Relaxed surfaces of Ca3V4O13 (C2/c)

Miller indices refer to the conventional cell with roughly a = 14.9 Å, b = 8.3 Å, c = 9.7 Å, beta = 97.6°. A slab's termination, or an adsorbate's site, needn't be the most stable one. Unless it was free, the lattice is the bulk crystal's, which may come from another functional.

A (310) slab (18 Ca, 78 O and 24 V atoms), relaxed in r2SCAN with the first 42 atoms held:
120
Lattice="9.6655 0 0 1.1869 14.6479 0 0 0 27.4702" pbc="T T F"
O 0.326 0.204 11.499
O 3.235 7.138 11.741
V 2.761 13.827 11.926
O 4.255 14.616 11.995
O 9.623 11.815 12.093
Ca 0.283 2.552 12.283
O 5.158 1.847 12.448
Ca 8.111 7.347 12.434
O 1.866 9.599 12.392
O 7.27 13.686 12.652
O 2.522 3.661 12.84
O 7.901 1.535 12.9
V 5.364 9.958 12.866
O 5.871 8.384 13.117
V 10.197 10.434 13.141
O 6.699 11.024 13.215
Ca 9.623 13.948 13.326
O 9.014 9.331 13.372
O 2.31 13.233 13.436
V 6.406 1.988 13.55
O 9.045 4.355 13.533
O 4.181 10.308 13.937
V 6.82 12.675 13.92
O 1.251 1.431 14.035
Ca 3.603 0.715 14.144
O 4.212 5.332 14.098
O 6.527 3.639 14.255
V 3.029 4.229 14.329
O 7.355 6.279 14.353
V 7.862 4.705 14.604
O 1.038 11.002 14.63
O 5.325 13.128 14.57
O 5.956 0.977 14.819
Ca 5.115 7.316 15.036
O 8.068 12.816 15.022
O 1.694 5.064 15.079
Ca 3.278 12.111 15.188
O 3.603 2.848 15.377
O 8.971 0.047 15.476
V 0.8 0.836 15.544
O 9.991 7.525 15.73
O 3.235 14.459 15.971
O 2.495 6.142 6.978
O 1.044 3.832 7.532
O 9.241 1.413 7.647
O 3.933 3.775 7.865
V 2.469 4.855 7.93
O 2.368 1.445 8.35
O 6.362 9.229 8.345
V 0.773 2.276 8.363
O 7.687 5.59 8.426
Ca 1.496 10.093 8.377
O 9.188 8.857 8.618
O 3.612 10.938 8.654
V 3.889 2.27 8.824
O 5.217 1.213 8.874
Ca 7.625 1.434 9.278
Ca 9.547 6.498 9.298
V 7.685 9.378 9.303
O 10.244 11.908 9.318
O 2.132 5.39 9.5
O 2.446 8.609 9.711
V 6.977 5.059 9.845
O 5.394 12.646 9.831
O 9.845 2.557 9.899
O 6.827 3.37 9.916
Ca 4.959 8.047 9.906
O 7.803 11.075 9.988
V 4.212 11.543 10.072
O 5.43 5.862 10.171
O 8.51 13.819 10.205
O 3.584 2.742 10.347
V 9.037 12.22 10.384
O 7.272 8.369 10.581
Ca 6.2 14.564 10.837
O 2.894 12.378 10.879
O 8.158 5.587 10.975
O 4.788 10.152 11.144
Ca 3.703 4.897 11.231
O 10.19 7.413 11.314
V 2.016 8.168 11.296
V 1.545 6.495 16.174
O 3.036 7.25 16.157
Ca 9.523 9.766 16.239
O 8.438 4.512 16.326
O 5.068 9.076 16.495
Ca 7.026 0.099 16.633
O 0.666 2.285 16.591
O 5.954 6.294 16.889
V 4.189 2.443 17.087
O 9.642 11.921 17.123
O 4.716 0.845 17.266
O 7.796 8.801 17.299
V 9.014 3.12 17.398
O 5.423 3.588 17.482
O 7.832 2.017 17.64
Ca 8.267 6.616 17.565
V 6.249 9.604 17.625
O 6.399 11.293 17.554
O 3.381 12.107 17.571
O 1.115 6.054 17.759
O 1.428 9.273 17.97
O 2.982 2.755 18.152
V 5.541 5.285 18.167
Ca 3.679 8.165 18.172
Ca 5.601 13.229 18.193
V 9.337 12.393 18.646
O 8.009 13.45 18.597
O 9.614 3.725 18.816
O 4.038 5.806 18.852
O 5.539 9.073 19.044
Ca 2.064 4.57 19.093
O 6.864 5.434 19.125
V 2.787 12.387 19.108
O 1.193 13.218 19.121
V 1.091 9.808 19.54
O 9.293 10.888 19.605
O 3.985 13.25 19.823
O 2.516 10.831 19.939
O 1.066 8.521 20.493
